Relaxed surfaces of Cs2ThO3 (C2/m)

Miller indices refer to the conventional cell with roughly a = 6.6 Å, b = 11.4 Å, c = 7.3 Å, beta = 107.7°. A slab's termination, or an adsorbate's site, needn't be the most stable one. Unless it was free, the lattice is the bulk crystal's, which may come from another functional.

A (131) slab (16 Cs, 24 O and 8 Th atoms), relaxed in r2SCAN+rVV10:
48
Lattice="9.0848 0 0 4.3302 10.4101 0 0 0 25.693" pbc="T T F"
Cs 6.252 0.76 8.21
Cs 8.225 6.075 8.326
Cs 9.986 2.704 8.443
Cs 6.829 9.565 8.436
O 6.66 3.672 8.479
O 2.573 5.345 8.461
O 13.036 9.57 8.508
Th 4.62 4.258 8.901
Th 12.138 7.641 8.869
O 5.091 6.512 8.985
O 9.907 8.327 9.149
O 3.588 2.144 9.169
O 4.718 3.856 11.109
O 11.886 7.938 11.072
O 7.583 9.808 11.225
Cs 7.58 3.457 11.349
Cs 9.018 0.037 11.423
Cs 11.111 5.13 11.424
Th 9.641 8.675 11.43
O 5.795 0.557 11.546
Th 3.746 1.696 11.456
Cs 5.948 7.129 11.602
O 1.537 2.338 11.901
O 8.662 6.589 11.92
O 3.574 2.126 13.792
O 9.864 8.285 13.773
O 8.402 3.906 14.147
Cs 3.494 7.745 14.091
Th 1.365 2.767 14.237
Cs 6.617 1.006 14.344
Cs 5.178 4.426 14.27
Th 8.886 6.198 14.263
Cs 7.415 9.744 14.269
O 10.944 5.065 14.468
O 0.394 0.607 14.584
O 6.64 6.936 14.621
O 1.524 2.32 16.524
O 8.62 6.547 16.544
O 4.351 8.362 16.708
Th 0.491 0.205 16.792
Th 6.389 7.233 16.824
O 7.536 0.792 17.214
Cs 4.21 1.76 17.25
O 5.49 5.304 17.185
O 6.869 9.529 17.232
Cs 2.612 5.309 17.257
Cs 10.302 8.798 17.367
Cs 7.944 3.704 17.483

A (10-1) slab (16 Cs, 24 O and 8 Th atoms), relaxed in r2SCAN+rVV10:
48
Lattice="8.2476 0 0 0 11.4097 0 0 0 25.7521" pbc="T T F"
Cs 3.918 0 8.247
Cs 7.883 0 8.432
Cs 8.208 3.877 8.422
Cs 8.208 7.533 8.422
O 2.43 2.473 8.535
O 5.451 5.705 8.548
O 2.43 8.937 8.535
Th 4.066 3.843 8.883
O 2.685 5.705 8.933
Th 4.066 7.567 8.883
O 5.853 2.297 9.162
O 5.853 9.113 9.162
O 4.143 3.464 11.087
O 4.143 7.945 11.087
O 7.322 0 11.18
Cs 1.773 1.79 11.435
Th 5.921 1.893 11.447
Th 5.921 9.517 11.447
Cs 1.773 9.62 11.435
O 4.558 0 11.513
Cs 1.588 5.705 11.516
Cs 5.959 5.705 11.548
O 7.685 3.366 11.964
O 7.685 8.044 11.964
O 5.832 2.339 13.788
O 5.832 9.071 13.788
Cs 3.681 0 14.236
Cs 7.558 0 14.204
O 0.711 5.705 14.239
Th 7.596 3.812 14.305
Cs 3.497 3.915 14.318
Cs 3.497 7.495 14.318
Th 7.596 7.598 14.305
O 6.195 5.705 14.572
O 1.126 2.24 14.665
O 1.126 9.169 14.665
O 7.664 3.408 16.59
O 7.664 8.002 16.59
O 2.585 0 16.819
Th 1.203 1.862 16.869
Th 1.203 9.548 16.869
O 8.065 0 17.204
O 2.84 3.232 17.217
O 2.84 8.178 17.217
Cs 5.309 1.828 17.33
Cs 5.633 5.705 17.321
Cs 5.309 9.582 17.33
Cs 1.351 5.705 17.505

A (001) slab (16 Cs, 24 O and 8 Th atoms), relaxed in r2SCAN+rVV10 with the first 18 atoms held:
48
Lattice="6.5941 0 0 -0.0401 11.4444 0 0 0 30.3565" pbc="T T F"
O 6.341 0.437 12.925
O 3.024 6.16 12.925
O 3.036 1.47 12.958
O 0.493 3.818 12.958
O 6.313 7.192 12.958
O 3.77 9.54 12.958
Cs 5.474 1.933 15.178
Cs 2.255 3.889 15.178
Cs 5.376 5.698 15.178
Cs 2.157 7.655 15.178
Cs 5.532 9.611 15.178
Cs 2.058 11.42 15.178
O 3.861 0.047 17.399
O 1.317 2.396 17.399
O 4.607 3.428 17.432
O 0.544 5.77 17.399
O 4.594 8.118 17.399
O 1.29 9.15 17.432
Cs 6.477 3.108 8.415
Cs 3.461 5.412 8.628
Cs 2.699 9.715 8.582
O 1.628 3.87 10.368
O 2.435 7.168 10.378
O 4.747 9.548 10.395
O 2.447 0.403 10.46
O 5.784 1.548 10.462
O 5.61 6.055 10.467
Th 4.399 0.02 11.634
Th 1.121 1.885 11.691
Th 1.015 5.728 11.655
Th 4.343 7.646 11.684
Cs 0.983 9.522 11.748
Cs 4.356 3.783 11.934
Cs 3.274 5.804 18.423
Cs 0.053 0.065 18.608
Th 3.288 1.942 18.672
Th 0.022 3.859 18.702
Th 6.51 7.703 18.666
Th 3.231 9.567 18.723
O 2.02 3.532 19.889
O 1.847 8.039 19.895
O 5.184 9.184 19.896
O 2.883 0.039 19.961
O 5.196 2.419 19.979
O 6.002 5.718 19.988
Cs 4.17 4.175 21.728
Cs 4.892 11.317 21.774
Cs 1.154 6.479 21.941

A (130) slab (32 Cs, 48 O and 16 Th atoms), relaxed in r2SCAN+rVV10:
96
Lattice="11.4444 0 0 -3.8729 14.1528 0 0 0 29.572" pbc="T T F"
Cs 7.88 6.822 7.907
Cs 5.052 14.147 8.045
Cs 4.083 6.785 8.271
O 4.408 2.248 8.822
O 10.631 2.003 8.908
O 2.605 8.88 8.971
O 8.876 9.017 9.01
Cs 1.847 3.281 9.36
Cs -0.003 10.269 9.36
O 5.694 8.873 9.704
O 7.65 1.902 9.889
O 7.585 4.756 9.911
O 5.638 11.724 10.018
Th 5.736 3.18 10.096
Th 9.455 3.272 10.139
Th 3.826 10.194 10.139
Th 7.532 10.28 10.093
Cs 0.103 13.918 10.902
O -2.342 11.696 11.015
O 2.269 11.652 11.05
Cs 0.21 0.158 11.124
O -0.403 4.679 11.075
O 4.204 4.712 11.05
Cs 1.848 6.91 11.307
Cs -1.798 7.195 11.419
Cs 5.904 6.922 11.727
Cs 3.917 13.954 11.655
O 5.227 2.254 12.135
O 7.927 9.42 12.141
O 9.943 2.315 12.152
O 3.392 9.326 12.177
O 1.856 2.497 12.636
O -0.081 9.53 12.698
Cs 7.597 3.831 13.105
Th 0.018 3.799 13.193
Th 3.75 3.766 13.172
Th 1.81 10.824 13.188
Th -1.934 10.89 13.163
Cs 5.683 10.984 13.159
O -0.045 12.216 13.563
O 1.895 5.132 13.665
O 3.348 12.286 14.245
O 5.325 5.201 14.261
O 9.892 5.236 14.255
O 7.985 12.314 14.279
Cs 1.994 0.457 14.683
Cs 5.717 0.538 14.736
Cs 9.548 0.549 14.707
Cs 3.768 7.576 14.836
Cs -0.063 7.565 14.865
Cs 7.491 7.657 14.889
O -0.407 2.878 15.317
O 4.16 2.913 15.311
O -2.373 9.953 15.293
O 2.264 9.981 15.327
O 7.59 2.981 15.907
O 5.657 10.051 16.008
Th 5.735 4.348 16.4
Th 9.467 4.315 16.378
Cs -0.071 11.283 16.413
Th 3.802 11.443 16.384
Th 7.546 11.377 16.409
Cs 1.887 4.283 16.467
O 7.629 5.617 16.936
O 5.693 12.737 16.874
O -0.458 5.799 17.42
O 4.258 5.86 17.437
O -2.315 12.847 17.431
O 2.22 12.941 17.395
Cs 3.581 1.192 17.845
Cs 1.695 8.312 17.917
Cs -0.162 0.919 18.153
Cs 7.637 1.204 18.265
Cs -2.169 7.956 18.448
O 5.281 3.402 18.522
O 9.888 3.435 18.497
O 3.343 10.614 18.522
O 7.954 10.57 18.557
Cs 5.509 8.348 18.67
Th 0.03 4.842 19.433
Th 1.786 12.073 19.433
Th 3.749 4.934 19.476
Th -1.92 11.987 19.479
O -0.026 10.543 19.554
O 1.9 3.358 19.661
O 1.835 6.212 19.683
O -0.082 13.394 19.868
Cs 7.638 4.833 20.212
Cs 5.615 11.998 20.212
O -3.264 13.25 20.562
O 3.007 13.386 20.601
O 5.077 5.866 20.75
O -1.146 6.111 20.664
Cs 5.402 1.329 21.301
Cs 0.56 8.12 21.527
Cs 1.605 1.292 21.665

A (130) slab (32 Cs, 48 O and 16 Th atoms), relaxed in r2SCAN+rVV10:
96
Lattice="11.4444 0 0 -3.8729 14.1528 0 0 0 29.572" pbc="T T F"
Cs 1.936 0.729 7.928
Cs 4.749 7.251 7.996
Cs 5.11 14.044 8.035
O 8.797 9.552 8.691
O 4.099 2.132 8.913
O 2.73 8.946 8.919
O 10.862 1.944 8.95
Cs -0.01 10.337 9.34
Cs 1.86 3.978 9.515
O 7.631 1.792 9.734
O 5.692 9.046 9.891
O 5.594 11.877 9.95
Th 5.685 3.045 10.081
Th 9.438 3.182 10.084
O 7.509 4.551 10.093
Th 7.53 10.45 10.064
Th 3.807 10.304 10.157
Cs 9.25 7.125 10.444
O 4.251 4.606 11.043
O -0.549 4.713 11.029
O 2.232 11.738 11.074
O -2.308 11.828 11.059
Cs 0.085 13.876 11.148
Cs 1.59 7.221 11.305
Cs 0.22 0.201 11.436
Cs 5.738 6.92 11.684
Cs 3.973 13.971 11.701
O 8.073 9.397 12.045
O 5.274 2.229 12.144
O 9.868 2.349 12.12
O 3.337 9.376 12.179
O -0.031 9.576 12.639
O 1.824 2.525 12.678
Cs 7.596 3.927 13.141
Cs 5.728 10.839 13.13
Th 3.738 3.764 13.174
Th -0.027 3.872 13.162
Th -1.921 10.866 13.156
Th 1.807 10.868 13.209
O 1.884 5.179 13.554
O -0.06 12.23 13.634
O 3.414 12.269 14.233
O 5.271 5.221 14.275
O 9.9 5.235 14.339
O 7.972 12.319 14.283
Cs 7.568 7.608 14.716
Cs 9.579 0.518 14.805
Cs 5.771 0.552 14.753
Cs -0.095 7.596 14.767
Cs 3.714 7.562 14.819
Cs 1.917 0.506 14.856
O -0.415 2.879 15.233
O 4.214 2.893 15.297
O -2.36 9.948 15.289
O 2.198 9.998 15.339
O 5.672 10.037 15.938
O 7.6 2.935 16.018
Cs 1.889 4.187 16.431
Th 9.512 4.242 16.41
Th 5.747 4.35 16.398
Cs -0.116 11.427 16.442
Th 3.805 11.399 16.363
Th 7.533 11.401 16.416
O 7.661 5.589 16.894
O 5.643 12.69 16.933
O 4.211 5.885 17.428
O 2.275 12.891 17.393
O -0.383 5.765 17.452
O -2.461 12.87 17.527
Cs 3.747 1.194 17.888
Cs 1.639 8.296 17.871
Cs 9.265 7.913 18.136
Cs 7.895 0.893 18.267
Cs 5.527 8.391 18.424
O 10.034 3.401 18.543
O 5.234 3.508 18.529
O 7.92 10.439 18.513
O 3.38 10.529 18.498
Cs 0.235 0.989 19.128
Th 1.805 11.963 19.415
O 1.975 3.563 19.479
Th 0.047 4.932 19.488
Th 3.8 5.069 19.491
Th -1.918 11.817 19.508
O 0.018 10.39 19.622
O -0.08 13.221 19.681
O 1.854 6.322 19.838
Cs 7.624 4.136 20.057
Cs 5.622 11.93 20.232
O -1.377 6.17 20.622
O 5.386 5.982 20.659
O 2.882 13.321 20.653
O -3.185 12.715 20.881
Cs 0.502 8.223 21.537
Cs 4.736 0.863 21.576
Cs 7.549 7.385 21.644

A (110) slab (16 Cs, 24 O and 8 Th atoms), relaxed in r2SCAN+rVV10:
48
Lattice="7.3366 0 0 2.0138 13.0335 0 0 0 27.4103" pbc="T T F"
Cs 5.788 7.969 8.101
O 7.068 11.218 8.629
Cs 1.068 3.241 8.811
O 6.48 5.319 8.903
Cs 1.878 9.484 8.891
O 3.866 6.955 10.023
Cs 7.07 0.136 10.202
O 2.629 0.422 10.209
Th 4.843 4.847 10.232
Th 5.68 11.382 10.193
O 5.507 2.737 10.85
O 6.445 9.196 10.852
O 3.776 10.148 10.929
Cs 1.109 6.44 10.978
O 2.878 3.786 11.053
Th 3.625 1.684 11.842
O 6.752 12.558 11.806
Th 4.669 8.17 11.875
O 5.673 6.004 11.965
Cs 8.419 9.943 12.764
Cs 7.328 3.358 12.992
O 1.886 1.357 13.401
O 2.898 7.787 13.351
Cs 4.569 11.567 13.566
Cs 3.774 4.938 13.844
O 4.444 2.114 14.009
O 5.446 8.718 14.059
Cs 6.338 0.114 14.418
Cs 7.261 6.562 14.646
O 2.67 10.501 15.445
Th 3.675 8.335 15.535
Th 2.704 1.787 15.568
O 1.591 3.947 15.604
Cs 7.234 10.065 16.432
O 5.466 12.719 16.357
O 4.568 6.357 16.482
O 0.823 0.735 16.56
O 1.898 7.309 16.559
O 3.701 3.05 17.201
Cs 6.596 3.336 17.208
Th 2.663 5.123 17.218
Th 3.5 11.658 17.179
O 4.477 9.55 17.388
Cs 6.466 7.021 18.52
O 1.864 11.186 18.507
Cs 5.261 0.23 18.6
O 1.275 5.287 18.781
Cs 2.556 8.536 19.31

A (021) slab (24 Cs, 36 O and 12 Th atoms), relaxed in r2SCAN+rVV10:
72
Lattice="9.0848 0 0 -1.5628 13.1356 0 0 0 29.6379" pbc="T T F"
Cs -0.488 12.263 8.093
Cs 4.204 7.818 8.544
Cs 5.147 0.817 8.904
O 7.772 0.151 9.247
O 1.567 1.711 9.187
O 0.735 8.453 9.217
O 6.575 6.763 9.429
Cs 3.301 3.954 9.762
Th 7.817 8.641 9.914
O 5.75 9.883 9.932
Th 8.659 2.173 9.964
O 6.521 3.189 10.012
Cs 2.318 10.375 10.467
O -0.797 10.813 10.78
O -0.078 4.219 10.928
Th 6.882 5.253 11.125
Th 6.21 11.845 11.119
Cs 1.686 6.709 11.607
O 4.001 12.301 11.727
Cs 2.602 0.529 11.79
O 8.757 0.845 11.783
O 4.635 5.468 11.808
O 7.951 7.39 11.771
Cs 5.16 8.332 12.46
Cs 6.142 1.893 12.711
O 5.982 11.144 13.334
O 6.731 4.673 13.395
Cs -0.012 10.023 13.453
Cs 0.819 3.537 13.554
O 2.751 9.544 13.569
O 3.52 2.866 13.704
Th 3.782 11.59 14.036
Th 4.529 4.975 14.098
O 2.507 6.127 14.412
O 1.72 12.714 14.387
Cs 0 0 14.819
Cs -0.781 6.568 14.819
O 5.015 7.008 15.226
O 5.802 0.422 15.251
Th 2.993 8.161 15.54
Th 3.74 1.546 15.602
O 4.002 10.27 15.934
O 4.771 3.591 16.069
Cs 6.703 9.598 16.084
Cs 7.534 3.113 16.185
O 0.79 8.462 16.243
O 1.54 1.992 16.304
Cs 1.38 11.242 16.927
Cs 2.362 4.804 17.178
O 2.887 7.667 17.829
Cs 4.92 12.607 17.848
O 3.521 0.835 17.911
O -0.429 5.745 17.866
O -1.235 12.29 17.855
Cs 5.836 6.427 18.031
Th 1.312 1.29 18.519
Th 0.639 7.883 18.513
O 7.6 8.916 18.71
O 8.319 2.322 18.857
Cs 5.204 2.76 19.17
O 1.001 9.947 19.625
O 1.772 3.253 19.706
Th -0.295 4.494 19.723
Th -1.137 10.962 19.674
Cs 4.221 9.181 19.876
O 0.947 6.373 20.209
O 6.787 4.683 20.421
O -0.25 12.985 20.391
O 5.955 11.424 20.451
Cs 2.375 12.319 20.733
Cs 3.318 5.317 21.094
Cs 8.01 0.872 21.545

A (11-1) slab (24 Cs, 36 O and 12 Th atoms), relaxed in r2SCAN+rVV10:
72
Lattice="8.2476 0 0 -3.5128 12.7118 0 0 0 31.4705" pbc="T T F"
Cs 6.234 6.859 8.123
Cs 2.178 6.124 8.233
Cs 0.14 1.849 8.551
O 2.685 3.216 8.605
O 0.638 8.529 9.11
O 4.049 8.232 9.573
Cs -1.788 10.055 9.739
O 5.925 2.035 9.863
Th 2.268 9.725 9.995
Th 4.161 3.465 10.101
O 5.489 5.437 10.301
O 3.698 11.564 10.47
O 0.926 11.378 10.843
O 2.829 5.202 11.017
Cs 0.029 6.603 11.387
Th 5.846 0.449 11.518
Th 4.177 6.924 11.579
Cs 1.73 0.287 11.674
O 2.351 8.468 11.848
O 3.984 1.99 11.856
O 6 7.98 12.612
O 7.664 1.482 12.663
Cs 6.032 3.931 13.039
Cs 1.607 3.79 13.14
Cs 0.015 10.144 13.235
Cs 4.172 10.297 13.24
O 4.171 6.223 13.83
O 2.273 12.509 13.797
O -0.575 5.725 14.669
O -2.31 12.15 14.685
Th 7.579 0.916 14.901
Cs 3.526 1.077 14.94
Th 5.93 7.315 14.913
Cs 1.774 7.319 14.981
O 0.713 2.685 15.628
O -0.923 9.035 15.716
O 6.192 2.621 15.754
O 4.557 8.971 15.842
Cs 3.495 4.337 16.489
Cs 1.743 10.579 16.53
Th -0.661 4.341 16.558
Th -2.309 10.74 16.57
O 5.844 5.93 16.801
O 4.066 12.217 16.786
O 1.098 5.432 17.641
O -0.517 11.858 17.673
Cs 1.097 1.359 18.231
Cs 5.254 1.511 18.236
Cs 3.663 7.866 18.33
Cs -0.763 7.725 18.431
O -2.395 10.174 18.808
O -0.731 3.676 18.859
O 2.918 3.188 19.622
O 1.285 9.665 19.614
Cs 3.539 11.369 19.796
Th 1.092 4.732 19.891
Th -0.577 11.206 19.952
Cs 5.241 5.053 20.084
O 2.441 6.454 20.453
O 4.343 0.278 20.627
O 1.572 0.091 21.001
O -0.22 6.218 21.17
Th 1.108 8.191 21.37
Th 3.001 1.931 21.475
O -0.656 9.62 21.608
Cs 7.058 1.6 21.732
O 1.22 3.424 21.898
O 4.631 3.127 22.36
O 2.584 8.44 22.865
Cs 5.129 9.807 22.92
Cs 3.092 5.531 23.238
Cs -0.965 4.796 23.348
